Relaxed surfaces of SrNbO3 (Pm-3m)

Miller indices refer to the conventional cell with roughly a = 4.0 Å. A slab's termination, or an adsorbate's site, needn't be the most stable one. Unless it was free, the lattice is the bulk crystal's, which may come from another functional.

A (100) slab (8 Nb, 24 O and 8 Sr atoms), relaxed in r2SCAN with the first 16 atoms held:
40
Lattice="4.0377 0 0 0 8.0754 0 0 0 31.5507" pbc="T T F"
O 2.019 0 13.757
O 0 2.019 13.757
Nb 2.019 2.019 13.757
O 2.019 4.038 13.757
O 0 6.057 13.757
Nb 2.019 6.057 13.757
Sr 0 0 15.775
O 2.019 2.019 15.775
Sr 0 4.038 15.775
O 2.019 6.057 15.775
O 2.019 0 17.794
O 0 2.019 17.794
Nb 2.019 2.019 17.794
O 2.019 4.038 17.794
O 0 6.057 17.794
Nb 2.019 6.057 17.794
O 2.019 6.533 7.807
Sr 0 8.045 7.98
Nb 2.019 6.119 9.607
O 0 2.08 9.724
Nb 2.019 2.172 9.79
O 2.019 4.114 9.767
O 0 6.178 9.829
O 2.019 0.041 9.926
Sr 0 4.18 11.641
Sr 0 0.024 11.71
O 2.019 1.957 11.756
O 2.019 6.011 11.767
O 2.019 1.973 19.784
Sr 0 4.062 19.841
O 2.019 5.995 19.794
Sr 0 0.142 19.91
O 2.019 4.079 21.625
O 0 2.141 21.721
O 2.019 0.076 21.784
O 0 6.118 21.826
Nb 2.019 6.209 21.761
Nb 2.019 2.081 21.943
Sr 0 4.007 23.57
O 2.019 2.495 23.744
